Relaxed point defects in KGaSi2Sb4Se12 (P-42c)

Each is one defect in a periodic cell, named by the atoms that it adds and removes. Nearby atoms may have rearranged, and its site needn't be the most stable one. Unless it was free, the lattice is the bulk crystal's, which may come from another functional.

K in place of one Se atom (Ga4K5Sb16Se47Si8, charge +1), loosely relaxed in r2SCAN+rVV10:
80
Lattice="0 10.6897 -10.1797 10.6897 0 -10.1797 -10.6897 0 -10.1797" pbc="T T T"
Ga 0.357 10.405 -29.902
Se 1.652 9.521 -26.743
Ga -0.037 10.678 -25.417
Sb 2.487 7.699 -25.129
Se 4.405 9.327 -24.402
Se -1.167 9.013 -24.049
K 0.034 5.704 -22.905
Si -5.527 8.211 -22.851
Se 1.198 9.096 -21.894
Se 3.997 6.636 -21.796
Se 6.574 9.399 -21.437
Se -4.348 9.499 -21.37
Sb -2.441 7.81 -20.786
Sb 2.198 2.928 -20.475
Ga 0.01 10.678 -20.493
Sb 2.931 8.378 -20.157
Sb -8.114 8.617 -19.652
Se -1.142 4.247 -19.323
Se 1.304 6.516 -19.287
Se -1.541 9.492 -19.085
Se 4.07 3.982 -18.986
Se 6.657 6.726 -18.968
Se -4.015 6.765 -18.964
Se 9.092 9.414 -18.707
Se 1.78 1.292 -18.533
Si -2.631 5.293 -17.919
Si 2.754 5.438 -17.882
K -5.221 10.564 -17.784
Se -4.076 3.842 -16.893
Se 4.188 6.936 -16.911
Se 6.507 3.799 -16.823
Se -6.584 6.753 -16.764
Se 1.601 9.6 -16.807
Se -1.689 1.099 -16.615
Se -1.262 6.311 -16.392
Se 1.468 4.442 -16.265
Se 9.244 6.275 -16.211
Sb 3.017 2.479 -15.472
Sb -2.834 8.197 -15.525
Sb 7.662 8.222 -15.465
Sb 2.447 7.779 -15.206
Sb 8.249 2.835 -15.111
Sb -2.503 2.924 -15.013
Se 4.328 9.498 -14.408
Se 6.41 1.201 -14.224
Se -4.431 1.339 -14.229
Se 1.12 1.675 -13.919
Se -1.029 9.085 -13.929
Se -6.984 4.068 -13.743
Se -3.759 6.559 -13.715
Se 4.016 4.05 -13.604
Se 6.577 6.677 -13.61
Si 5.481 2.578 -12.656
Si -5.511 2.667 -12.709
K -0.155 4.863 -12.737
Si -5.22 7.994 -12.696
K 1.756 9.97 -12.53
Se -1.181 1.605 -11.673
Se 7.132 3.828 -11.673
Se 3.383 7.173 -11.663
Se -4.038 4.013 -11.604
Se 10.033 1.185 -11.273
Se -6.608 1.295 -11.208
Se 4.35 1.255 -11.172
Sb 2.39 2.874 -10.575
Sb -2.269 7.769 -10.379
Sb 8.092 2.187 -9.856
Sb -2.93 2.309 -9.937
Se -1.319 4.197 -9.098
Se 1.129 6.535 -9.031
Se 1.581 1.136 -8.877
Se 4.004 3.999 -8.852
K 5.265 0.086 -7.747
Si 2.641 5.42 -7.726
Si -2.732 5.256 -7.635
Se -1.834 1.01 -6.655
Se 1.26 4.346 -6.273
Sb 2.831 2.468 -5.454
Ga -0.109 0.003 -5.324
Se 0.832 1.808 -3.973

K in place of one Se atom (Ga4K5Sb16Se47Si8, charge +3), loosely relaxed in r2SCAN+rVV10:
80
Lattice="0 10.6897 -10.1797 10.6897 0 -10.1797 -10.6897 0 -10.1797" pbc="T T T"
Se 1.865 9.8 -26.789
Sb 2.412 7.829 -25.101
Se -1.126 9.195 -24.373
Se 4.331 9.416 -24.369
Si -4.941 8.368 -23.433
K 0.312 5.045 -22.93
Se 3.876 6.547 -21.948
Se 0.962 8.879 -21.932
Se -4.447 9.016 -21.381
Se 6.328 9.426 -21.416
Sb -2.311 7.598 -20.537
Ga -0.046 10.548 -20.514
Ga -0.226 0.24 -20.315
Sb 2.805 8.225 -20.267
Se 1.294 6.263 -19.456
Se -1.369 4.372 -19.229
Sb -8.23 8.977 -19.193
Se 6.71 6.718 -18.969
Se -1.626 9.503 -19.012
Se 1.522 1.211 -18.932
Se 4.168 3.831 -18.929
Se 8.747 9.893 -18.923
Se -4.062 6.896 -18.703
Si 2.744 5.321 -17.965
Si -8.08 5.286 -17.661
Si -2.732 5.337 -17.677
Se 4.113 6.847 -16.952
Se -1.425 1.476 -16.773
Se 6.805 3.918 -16.807
Se -4.176 3.89 -16.679
Se 1.504 9.407 -16.736
Se 9.564 6.494 -16.564
Se -6.626 6.652 -16.56
Se 1.329 4.342 -16.465
Se -1.291 6.341 -16.229
Sb 7.983 8.471 -16.095
Sb 2.987 2.591 -15.518
Sb -2.81 8.286 -15.383
Ga 0.013 0.246 -15.336
Sb 2.302 7.537 -15.215
Ga 0.029 10.547 -15.195
Sb 8.425 2.901 -15.022
Sb -2.509 2.877 -14.943
Se -4.322 1.086 -14.273
Se 6.398 1.462 -14.18
Se 6.858 6.782 -14.243
Se 1.239 1.698 -13.864
Se 3.898 9.307 -13.944
Se 3.889 4.324 -13.753
Se -6.777 3.857 -13.737
Se -3.848 6.598 -13.703
Se -0.975 8.941 -13.715
Si 5.355 2.906 -12.757
Si -5.326 2.432 -12.711
K -0.611 5.178 -12.701
Si -5.336 7.996 -12.716
Se 6.842 4.321 -11.752
Se -1.197 1.454 -11.71
Se -3.928 3.913 -11.676
Se 9.451 1.817 -11.605
Se 4.309 1.469 -11.326
Se -6.343 1.083 -11.162
Se 0.986 9.104 -11.127
K 4.237 6.214 -10.852
Sb -8.154 2.832 -10.51
Sb 2.261 2.84 -10.459
Sb -2.37 7.959 -10.439
Sb -2.815 2.309 -9.936
Sb 7.645 2.593 -9.938
Se -1.145 4.222 -9.272
Se 1.425 6.515 -9.014
Se 1.618 0.915 -8.926
Se 3.915 3.767 -8.609
K 4.939 0.012 -7.944
Si -2.499 5.317 -7.789
K -4.859 0.321 -7.313
Se -1.556 1.024 -6.422
Se 1.22 4.168 -6.045
Sb 2.861 2.249 -5.33
Se 1.191 1.404 -3.599

K in place of one Se atom (Ga4K5Sb16Se47Si8, charge -1), relaxed in r2SCAN+rVV10:
80
Lattice="0 10.6897 -10.1797 10.6897 0 -10.1797 -10.6897 0 -10.1797" pbc="T T T"
Se 1.572 9.558 -26.747
Sb 2.432 7.809 -25.089
Se 4.415 9.362 -24.426
Se -1.224 9.022 -24.046
K 0.199 4.93 -23.179
Se 0.888 8.815 -21.865
Se 3.874 6.647 -21.798
Se -4.447 9.44 -21.456
Se 6.467 9.322 -21.385
Sb -2.544 7.826 -20.772
Sb 3.233 8.969 -20.701
Sb 2.395 2.972 -20.432
Ga -0.004 0.02 -20.261
Sb -2.787 2.573 -20.071
Sb -7.828 8.282 -20.069
Se -1.117 4.443 -19.235
Se -1.746 9.716 -19.19
Se 1.619 1.101 -18.862
Se 6.627 6.757 -18.931
K 0.6 7.469 -18.944
Se 9.011 9.642 -18.89
Se -4.032 6.848 -18.83
Se 4.067 3.701 -18.612
Si 2.412 5.173 -17.801
Si -2.578 5.432 -17.791
K 4.99 9.716 -17.734
Se -3.985 3.96 -16.776
Se -6.69 6.76 -16.751
Se 6.63 3.902 -16.675
Se 1.613 9.585 -16.701
Se 3.949 6.598 -16.63
Se -1.51 1.201 -16.502
Se 9.372 6.442 -16.368
Se -1.204 6.488 -16.303
Se 1.299 4.02 -16.047
Sb 7.743 8.344 -15.62
Sb -2.911 8.338 -15.495
Sb 2.978 2.237 -15.308
Ga 0.026 0.001 -15.08
Sb 8.423 2.883 -15.074
Sb 2.316 7.755 -15.008
Sb -2.44 2.96 -14.91
Se -4.406 1.374 -14.219
Se 4.147 9.448 -14.224
Se 6.583 1.31 -14.121
Se 6.691 6.701 -13.863
Se -1.129 9.16 -13.856
Se -6.918 4.106 -13.837
Se 4.04 4.064 -13.781
Se -3.769 6.618 -13.75
Se 1.341 1.328 -13.538
K 0.193 5.025 -12.793
Si 5.23 8.058 -12.785
Si -5.492 2.717 -12.718
Si 5.587 2.805 -12.712
Si -5.324 7.961 -12.682
Se -1.262 1.751 -11.746
Se 7.09 4.243 -11.745
Se 3.816 6.628 -11.695
Se -4.098 4.115 -11.587
Se 9.641 1.65 -11.521
Se 1.084 9.109 -11.528
Se -6.578 1.296 -11.31
Se 4.604 1.446 -11.183
Sb 2.543 2.913 -10.565
Ga -0.094 0.017 -10.523
Sb -2.268 7.779 -10.391
Sb -3.021 2.368 -9.963
Se 1.244 6.361 -9.153
Se 1.63 0.996 -9.115
Se -1.353 4.198 -9.114
Se 4.044 3.868 -8.653
K -5.629 0.254 -7.594
Si -2.693 5.326 -7.641
Si 2.612 5.32 -7.647
Se -1.584 1.109 -6.596
Se 1.21 4.19 -6.242
Sb 2.898 2.373 -5.418
Ga -0.018 0.012 -5.135
Se 1.126 1.595 -3.732

K in place of one Se atom (Ga4K5Sb16Se47Si8, charge -3), loosely relaxed in r2SCAN+rVV10:
80
Lattice="0 10.6897 -10.1797 10.6897 0 -10.1797 -10.6897 0 -10.1797" pbc="T T T"
Se 1.474 9.501 -26.634
Sb 2.352 7.765 -24.947
Se 4.317 9.369 -24.235
Se -1.373 9.267 -23.998
Si 5.458 8.046 -22.751
K -0.479 5.132 -22.728
Se 1.012 8.966 -21.765
Se 4.011 6.643 -21.692
Se -4.381 9.22 -21.44
Se 6.536 9.48 -21.34
Sb -2.425 7.734 -20.587
Sb 2.278 2.787 -20.507
Sb -7.245 7.914 -20.004
Sb 2.785 8.276 -20.037
Se 1.281 6.288 -19.317
Se -1.31 4.284 -19.195
Se 1.547 0.87 -19.018
Se -1.678 9.619 -19.012
Se 3.978 3.737 -18.77
Se -4.099 6.794 -18.839
Se 6.674 6.804 -18.801
Se 8.729 9.921 -18.587
K 5.272 10.115 -17.88
K -6.002 10.525 -17.914
Si 8.071 5.386 -17.765
Si 2.657 5.328 -17.721
Si -2.702 5.379 -17.749
Se 1.681 9.663 -16.823
Se -4.098 3.948 -16.663
Se 6.65 3.939 -16.71
Se 4.04 6.811 -16.726
Se -6.769 6.922 -16.704
Se -1.408 1.496 -16.503
Se 9.511 6.453 -16.369
Se -1.303 6.466 -16.311
Se 1.355 4.211 -16.219
Sb 2.907 2.151 -15.568
Sb 7.735 8.321 -15.616
Sb 1.806 7.417 -15.515
Sb -2.917 8.33 -15.45
Ga -0.06 0.105 -15.087
Sb 8.331 2.902 -15.009
Sb -2.418 3.149 -14.827
Se 4.808 9.397 -14.527
Se 6.511 1.26 -14.122
Se -4.213 1.4 -14.117
Se 3.96 3.944 -13.94
Se -0.989 9.15 -13.925
Se 6.984 6.529 -13.846
Se 1.282 1.533 -13.675
Se -6.867 4.095 -13.728
Se -3.742 6.671 -13.616
Si 5.427 7.944 -12.977
K 0.478 4.933 -12.905
Si -5.387 2.71 -12.677
Si 5.396 2.68 -12.724
K 2.154 9.573 -12.622
Se 3.766 6.617 -12.082
Se -1.191 1.683 -11.591
Se 9.571 1.736 -11.55
Se 6.72 4.142 -11.597
Se -4.042 4.113 -11.489
Se -6.459 1.259 -11.268
Se 4.326 1.332 -11.209
Sb 2.434 2.965 -10.469
Ga -0.052 0.016 -10.254
Ga -0.198 10.354 -10.296
Sb -2.123 8.087 -10.177
Sb 7.79 2.397 -9.893
Sb -2.934 2.411 -9.835
Se 1.288 6.523 -9.274
Se -1.284 4.277 -9.087
Se 1.602 1.134 -8.884
Se 4.014 3.98 -8.663
Si 2.573 5.48 -7.706
Se -1.671 1.147 -6.558
Se 1.277 4.315 -6.173
Sb 2.945 2.464 -5.408
Ga 0.028 0.033 -5.281
Se 1.073 1.673 -3.812

K in place of one Se atom (Ga4K5Sb16Se47Si8, charge -2, atomic moments summing to 0.5 μB), loosely relaxed in r2SCAN+rVV10:
80
Lattice="0 10.6897 -10.1797 10.6897 0 -10.1797 -10.6897 0 -10.1797" pbc="T T T"
Se 1.563 9.515 -26.767
Sb 2.365 7.831 -24.987
Se 4.385 9.377 -24.319
Se -1.31 9.207 -24.105
K -0.586 5.414 -22.958
Se 4.029 6.639 -21.788
Se 1.057 8.954 -21.816
Se -4.395 9.221 -21.417
Se 6.549 9.506 -21.383
Sb 2.27 2.815 -20.687
Sb -2.411 7.757 -20.572
Ga 10.134 10.562 -20.508
Ga -0.006 10.688 -20.479
Sb 2.846 8.255 -20.112
Sb -7.088 7.629 -19.764
Se 1.303 6.29 -19.352
Se 1.465 0.81 -19.313
Se -1.32 4.309 -19.235
Se -1.63 9.639 -19.034
Se 3.987 3.704 -18.911
Se 6.642 6.799 -18.828
Se -3.966 6.863 -18.684
Se 8.608 9.949 -18.532
Si 2.68 5.24 -17.832
Si 8.009 5.367 -17.835
K 5.177 10.155 -17.832
Si -2.566 5.396 -17.666
Se 6.632 3.876 -16.771
Se 4.014 6.743 -16.769
Se 1.606 9.623 -16.763
Se -1.38 1.484 -16.559
Se -4.019 4.012 -16.601
Se -6.737 6.813 -16.643
Se 1.289 4.089 -16.432
Se 9.446 6.429 -16.398
Se -1.12 6.398 -16.202
Sb 7.741 8.305 -15.711
Sb 2.949 2.252 -15.571
Sb -2.717 8.303 -15.407
Ga -0.007 0.059 -15.206
Sb 2.071 7.599 -15.236
Sb 8.281 2.92 -15.011
Sb -2.367 3.062 -14.81
Se 4.532 9.425 -14.433
Se -4.201 1.319 -14.16
Se 6.392 1.351 -14.144
Se 3.862 4.053 -13.909
Se 6.88 6.584 -13.888
Se 1.314 1.493 -13.762
Se -6.772 4.069 -13.766
Se -0.887 9.099 -13.765
Se -3.694 6.664 -13.626
K 0.395 4.825 -12.931
Si 5.351 7.977 -12.944
Si -5.306 2.684 -12.714
Si 5.321 2.776 -12.715
Si -5.187 8.064 -12.625
Se 3.657 6.681 -12.056
K 2.115 9.616 -12.109
Se -1.125 1.671 -11.636
Se 9.311 1.837 -11.586
Se -3.947 4.087 -11.55
Se 6.595 4.275 -11.57
Se -6.412 1.289 -11.278
Se 4.314 1.354 -11.237
Sb 2.444 2.96 -10.384
Sb -2.039 8.199 -10.249
Sb -2.884 2.369 -9.883
Sb 7.608 2.543 -9.845
Se 1.326 6.381 -9.168
Se -1.275 4.243 -9.086
Se 1.603 1.079 -8.872
Se 4.036 3.819 -8.513
K -6.088 0.024 -7.947
Si 2.595 5.347 -7.591
Se -1.614 1.096 -6.434
Se 1.247 4.225 -6.077
Sb 2.92 2.382 -5.317
Ga 0.069 0.03 -5.097
Se 1.109 1.641 -3.623

K in place of one Sb atom (Ga4K5Sb15Se48Si8, charge -2), relaxed in r2SCAN+rVV10:
80
Lattice="0 10.6897 -10.1797 10.6897 0 -10.1797 -10.6897 0 -10.1797" pbc="T T T"
Se 1.54 9.514 -26.85
Ga -0.015 10.563 -25.325
Sb 2.482 7.825 -25.15
Se 4.46 9.41 -24.576
Se -1.201 8.926 -24.047
K 0.565 5.765 -22.656
Se 3.865 6.683 -22.062
Se 0.739 8.967 -21.663
Se -4.254 9.383 -21.458
Se 6.429 9.365 -21.548
Sb -2.194 7.898 -20.656
Sb 2.357 2.978 -20.546
Ga 10.639 10.687 -20.361
Sb -7.809 8.286 -20.092
K 3.24 8.724 -19.624
Se -1.244 4.167 -19.35
Se 1.329 6.071 -19.343
Se 1.569 1.094 -18.976
Se 8.976 9.617 -18.951
Se -1.829 9.793 -18.962
Se -3.959 6.77 -18.917
Se 6.537 6.776 -18.945
Se 4.048 3.664 -18.692
Si -2.581 5.312 -17.896
Si 2.565 5.172 -17.777
Si 7.948 5.365 -17.842
Se -6.619 6.774 -16.787
Se -4 3.922 -16.734
Se 6.611 3.921 -16.685
Se 3.977 6.666 -16.72
Se 1.586 9.52 -16.74
Se -1.529 1.159 -16.548
Se -1.175 6.399 -16.457
Se 9.347 6.476 -16.439
Se 1.253 4.09 -16.207
Sb -2.823 8.268 -15.68
Sb 7.693 8.302 -15.614
Sb 2.878 2.213 -15.455
Sb 8.35 2.98 -14.954
Sb 2.346 7.77 -15.025
Sb -2.378 2.941 -14.926
Se -4.304 1.349 -14.155
Se 6.497 1.294 -14.179
Se 4.248 9.393 -14.217
Se -1.092 9.068 -13.964
Se -3.76 6.62 -13.902
Se 3.874 3.958 -13.774
Se -6.909 4.076 -13.849
Se 6.745 6.617 -13.838
Se 1.201 1.372 -13.716
K -0.152 5.348 -12.762
Si -5.322 7.937 -12.849
Si 5.364 2.625 -12.709
Si -5.463 2.723 -12.725
Si 5.344 8.022 -12.741
Se -1.23 1.764 -11.651
Se 3.875 6.625 -11.677
Se 9.527 1.565 -11.629
Se 6.753 4.069 -11.632
Se -4.085 4.165 -11.633
Se 1.061 9.028 -11.559
Se -6.48 1.296 -11.282
Se 4.284 1.244 -11.23
Sb 2.391 2.898 -10.496
Sb -2.427 7.798 -10.448
Ga -0.136 0.055 -10.281
Sb -3.025 2.446 -9.979
Sb 7.759 2.352 -9.95
Se -1.377 4.295 -9.14
Se 1.286 6.363 -9.135
Se 1.523 1.149 -8.868
Se 4.054 3.856 -8.698
K -5.205 0.075 -7.699
Si 2.661 5.315 -7.636
K 5.889 0.582 -7.302
Se -1.557 1.25 -6.493
Se 1.259 4.253 -6.191
Sb 2.878 2.342 -5.404
Ga 0.013 0.012 -5.143
Se 1.159 1.551 -3.699

K in place of one Sb atom (Ga4K5Sb15Se48Si8, charge -1, atomic moments summing to 0.6 μB), loosely relaxed in r2SCAN+rVV10:
80
Lattice="0 10.6897 -10.1797 10.6897 0 -10.1797 -10.6897 0 -10.1797" pbc="T T T"
Ga -0.016 10.684 -30.475
Se 1.447 9.413 -26.782
Sb 2.444 7.748 -25.076
Se 4.408 9.366 -24.541
Se -1.354 9.302 -23.951
K 0.575 5.33 -22.619
Se 0.68 8.854 -22.087
Se 3.844 6.664 -22.027
Se 6.399 9.353 -21.484
Se -4.338 9.343 -21.408
Sb -2.4 7.731 -20.656
Ga -0.152 10.619 -20.675
Sb 2.393 2.896 -20.488
Sb -7.803 8.241 -20.068
K 3.259 8.741 -19.677
Se 1.285 6.174 -19.385
Se -1.285 4.221 -19.34
Se -1.694 9.628 -19.081
Se 1.656 1.016 -18.897
Se -4.068 6.762 -18.872
Se 8.977 9.647 -18.907
Se 6.609 6.826 -18.818
Se 4.053 3.751 -18.693
Si -2.634 5.319 -17.865
Si 2.545 5.275 -17.838
Si 8.025 5.382 -17.757
Se -6.682 6.712 -16.765
Se 3.987 6.748 -16.78
Se 1.591 9.538 -16.77
Se -4.041 3.941 -16.7
Se -1.532 1.261 -16.577
Se 6.656 3.941 -16.648
Se -1.215 6.451 -16.481
Se 9.439 6.469 -16.314
Se 1.266 4.206 -16.235
Sb -2.86 8.292 -15.636
Sb 7.734 8.278 -15.555
Sb 2.884 2.31 -15.524
Ga 0.01 10.687 -15.357
Ga 0.006 0 -15.194
Sb 2.359 7.802 -15.06
Sb 8.396 2.898 -14.981
Sb -2.382 3.001 -14.902
Se 6.52 1.243 -14.21
Se 4.262 9.41 -14.231
Se -4.292 1.383 -14.123
Se -1.103 9.093 -13.953
Se -3.755 6.627 -13.858
Se 1.191 1.521 -13.771
Se 3.949 3.992 -13.834
Se -6.931 4.062 -13.803
Se 6.76 6.63 -13.791
K -0.187 5.774 -12.853
Si 5.398 2.616 -12.77
Si -5.339 7.925 -12.805
Si -5.455 2.735 -12.683
Si 5.287 8.013 -12.737
Se -1.213 1.789 -11.661
Se 6.806 4.044 -11.689
Se 3.82 6.595 -11.709
Se 9.605 1.599 -11.563
Se -4.08 4.167 -11.562
Se 1.074 9.04 -11.521
Se 4.318 1.241 -11.301
Se -6.44 1.273 -11.241
Sb 2.395 2.848 -10.582
Sb -2.414 7.823 -10.393
Sb 7.764 2.36 -9.947
Sb -2.973 2.452 -9.931
Se 1.558 0.935 -9.089
Se -1.336 4.325 -9.101
Se 1.278 6.318 -9.143
Se 4.017 3.761 -8.71
K -5.089 0.213 -7.56
Si 2.636 5.239 -7.648
K 5.91 0.592 -7.262
Se -1.563 1.188 -6.563
Se 1.247 4.14 -6.214
Sb 2.908 2.306 -5.371
Se 1.144 1.522 -3.704

Ga in place of one Se atom (Ga5K4Sb16Se47Si8, charge +1), loosely relaxed in r2SCAN+rVV10:
80
Lattice="0 10.6897 -10.1797 10.6897 0 -10.1797 -10.6897 0 -10.1797" pbc="T T T"
Se 1.639 9.558 -26.749
Ga 0.031 10.678 -25.318
Sb 2.455 7.728 -25.142
Se 4.38 9.309 -24.361
Se -1.053 8.968 -24.006
K -0.141 4.861 -23.389
Si -5.29 8.133 -22.829
Se 1.376 9.237 -22.02
Se 3.977 6.671 -21.635
Se 6.631 9.411 -21.55
Se -4.107 9.425 -21.351
Sb -2.353 7.526 -20.803
Sb 2.151 2.935 -20.596
Ga 0.132 10.603 -20.522
Ga -0.005 0.002 -20.311
Sb 3.15 8.753 -20.222
Sb -7.859 8.306 -20.104
Se -1.114 4.437 -19.348
Se -0.931 8.91 -19.033
Se 1.541 1.149 -18.868
Se 3.577 4.3 -18.879
Se -4.008 6.755 -18.944
Se 9.076 9.596 -18.897
Se 6.584 6.873 -18.844
Ga 1.315 7.693 -18.538
Si -2.607 5.332 -17.843
Si 7.927 5.36 -17.818
K -5.854 10.622 -17.656
Si 2.225 5.62 -17.579
Se -3.997 3.824 -16.841
Se 6.476 3.877 -16.848
Se -6.618 6.79 -16.815
Se 1.75 9.436 -16.66
Se -1.612 1.096 -16.548
Se 3.991 6.683 -16.512
Se -1.336 6.403 -16.292
Se 9.333 6.361 -16.32
Se 1.08 4.349 -16.038
Sb 2.798 2.474 -15.472
Sb -3.036 8.246 -15.528
Sb 7.83 8.356 -15.533
Ga -0.125 10.587 -15.536
Sb -2.439 2.901 -14.942
Sb 2.454 7.785 -14.72
Se 6.376 1.222 -14.319
Se -4.394 1.353 -14.136
Se 4.279 9.53 -14.071
Se -1.176 9.106 -13.987
Se 6.749 6.711 -13.805
Se 1.072 1.674 -13.748
Se -6.981 4.054 -13.711
Se 3.925 4.073 -13.733
Se -3.842 6.524 -13.732
Si 5.449 2.673 -12.806
Si -5.266 7.947 -12.653
Si -5.466 2.716 -12.635
K -0.391 5.064 -12.54
Se 6.996 4.094 -11.871
Se 9.63 1.569 -11.641
Se 3.95 6.683 -11.644
Se 1.054 9.083 -11.581
Se -1.318 1.426 -11.494
Se -3.976 4.055 -11.534
Se 4.503 1.306 -11.24
Se -6.533 1.39 -11.1
Sb 2.491 2.823 -10.529
Sb -2.32 7.763 -10.368
Sb 7.944 2.532 -10
Sb -3.013 2.346 -9.785
Se 1.266 6.362 -9.173
Se -1.358 4.239 -9.058
Se 1.658 1.054 -8.85
Se 4.096 3.881 -8.76
K 5.838 0.045 -7.918
Si 2.687 5.331 -7.711
Se -1.811 0.838 -6.821
Se 1.307 4.225 -6.27
Sb 2.955 2.395 -5.427
Sb -2.436 2.713 -5.157
Se 1.03 1.495 -3.97

Ga in place of one Se atom (Ga5K4Sb16Se47Si8, charge +3), loosely relaxed in r2SCAN+rVV10:
80
Lattice="0 10.6897 -10.1797 10.6897 0 -10.1797 -10.6897 0 -10.1797" pbc="T T T"
Se 1.761 9.83 -26.832
Sb 2.431 7.878 -25.26
Se 4.265 9.474 -24.374
Se -0.972 9.027 -24.088
K 0.337 5.264 -23.171
Si 5.278 8.036 -22.921
Si -5.135 7.538 -22.635
Se 3.821 6.598 -21.914
Se 1.072 9.09 -21.668
Se -4.109 9.242 -21.481
Se 6.297 9.436 -21.447
Sb -2.077 7.833 -20.648
Sb 2.861 8.185 -20.074
Sb -8.176 9.123 -19.528
Se 1.268 6.253 -19.362
Se -1.364 4.111 -19.244
Se 1.401 1.094 -19.074
Se 8.912 9.745 -19.069
Se -3.989 6.802 -18.995
Se 4.069 3.747 -18.863
Se 6.605 6.849 -18.914
Se -1.586 9.558 -18.827
Si 2.652 5.229 -17.86
Si -7.989 5.63 -17.928
Si -2.788 5.165 -17.829
K 5.182 10.197 -17.765
Se -4.282 3.764 -16.849
Se 6.724 3.974 -16.823
Se -6.53 6.983 -16.839
Se -1.677 1.095 -16.698
Se 4.045 6.651 -16.736
Se 1.789 9.51 -16.551
Se 9.485 6.551 -16.454
Se 1.194 4.201 -16.439
Se -1.45 6.324 -16.4
Sb -2.931 8.321 -15.533
Sb 7.815 8.283 -15.462
Sb 2.858 2.497 -15.439
Ga -0.057 0.092 -15.256
Ga 0.072 10.668 -15.278
Sb -2.601 2.819 -15.051
Sb 8.37 2.995 -15.055
Sb 2.284 7.517 -15.008
Se -4.37 1.111 -14.199
Se 6.379 1.451 -14.242
Se -1.061 9.001 -13.924
Se 0.999 1.739 -13.83
Se -6.76 3.984 -13.759
Se -3.942 6.655 -13.803
Se 3.769 4.254 -13.662
Se 7.104 6.437 -13.742
Se 4.122 8.834 -13.654
K -0.638 5.32 -12.902
Si 5.226 2.757 -12.787
Si -5.342 2.539 -12.706
Se 9.382 1.743 -11.747
Se -3.902 3.993 -11.69
Se 6.8 4.037 -11.648
Se -1.083 1.55 -11.486
Se 1.116 9.172 -11.516
Se 4.182 1.338 -11.35
Se -6.354 1.154 -11.195
Sb 2.158 2.82 -10.684
Ga 5.267 5.792 -10.682
Sb -8.214 2.836 -10.536
Sb -2.469 7.869 -10.512
Ga 10.453 0.092 -10.425
Ga 0.046 0.011 -10.003
Sb 7.714 2.221 -9.857
Sb -2.825 2.476 -9.855
Se -1.217 4.432 -9.226
Se 3.993 4.251 -9.131
Se 1.327 6.786 -9.146
Se 1.762 1.171 -8.757
Si -2.598 5.46 -7.713
K -4.906 0.396 -7.462
Se -1.541 1.163 -6.482
Se 1.453 4.33 -6.357
Sb 2.978 2.382 -5.411
Se 1.16 1.679 -3.755

Ga in place of one Se atom (Ga5K4Sb16Se47Si8, charge -1), loosely relaxed in r2SCAN+rVV10:
80
Lattice="0 10.6897 -10.1797 10.6897 0 -10.1797 -10.6897 0 -10.1797" pbc="T T T"
Se 1.608 9.562 -27.024
Ga -0.013 10.685 -25.654
Sb 2.282 7.86 -25.236
Se 4.166 9.478 -24.396
Se -1.059 9.139 -24.13
Si 5.232 8.054 -22.963
Si -5.149 7.947 -22.814
K -0.058 5.668 -22.694
Se 3.783 6.608 -21.944
Se 1.044 9.07 -21.661
Se 6.308 9.373 -21.453
Se -4.125 9.42 -21.393
Sb 2.493 2.969 -20.712
Sb -2.31 7.846 -20.403
Sb -7.795 8.362 -20.248
Ga 0.014 10.672 -20.178
Sb 2.872 8.197 -20.071
Se 9.337 9.572 -19.432
Se 1.534 1.116 -19.263
Se 1.296 6.294 -19.312
Se -1.34 4.355 -19.241
Se 4.116 3.83 -18.878
Se 6.661 6.926 -18.894
Se -4.061 6.893 -18.708
Se -1.654 9.689 -18.749
Si 2.784 5.354 -17.803
Si 8.015 5.426 -17.834
K -5.654 10.222 -17.819
Si -2.673 5.388 -17.703
K 4.975 10.03 -17.598
Se -1.687 0.998 -16.887
Se 4.073 6.805 -16.784
Se -4.087 3.9 -16.727
Se 6.642 3.978 -16.734
Se -6.684 6.778 -16.699
Se 1.309 4.197 -16.452
Se 9.456 6.487 -16.417
Se 1.489 9.312 -16.374
Se -1.267 6.418 -16.211
Sb 2.929 2.397 -15.561
Sb 7.799 8.275 -15.511
Sb -2.869 8.353 -15.47
Sb -2.348 2.763 -15.156
Sb 8.237 3.058 -14.857
Sb 2.222 7.883 -14.354
Se -4.226 1.19 -14.264
Se 6.324 1.423 -14.128
Se 4.456 9.281 -14.126
Se 1.075 1.546 -13.99
Se -6.684 4.028 -13.877
Se -4.028 6.661 -13.869
Se 3.717 4.098 -13.718
Se 7.059 6.582 -13.657
Se -1.226 9.202 -13.648
K 0.069 4.649 -12.92
Si -5.25 2.623 -12.805
Si 5.199 2.74 -12.635
Ga 1.409 9.419 -12.264
Se 9.547 2.056 -11.771
Se -3.758 4.037 -11.793
Se 4.12 6.565 -11.551
Se -1.058 1.574 -11.469
Se 6.55 4.155 -11.47
Se -6.29 1.308 -11.265
Se 4.172 1.269 -11.215
Sb -2.432 7.733 -10.649
Sb 2.307 2.822 -10.278
Sb -2.903 2.434 -9.897
Sb 7.803 2.43 -9.943
Se 1.276 6.482 -9.217
Se -1.299 4.352 -9.139
Se 1.704 0.976 -8.592
Se 4.008 3.91 -8.629
Si 2.592 5.398 -7.649
Se -1.5 1.306 -6.289
Se 1.25 4.275 -6.132
Sb 2.948 2.381 -5.423
Ga 0.01 0.027 -4.937
Se 1.414 1.418 -3.55
Ga 0.044 0.144 -0.619
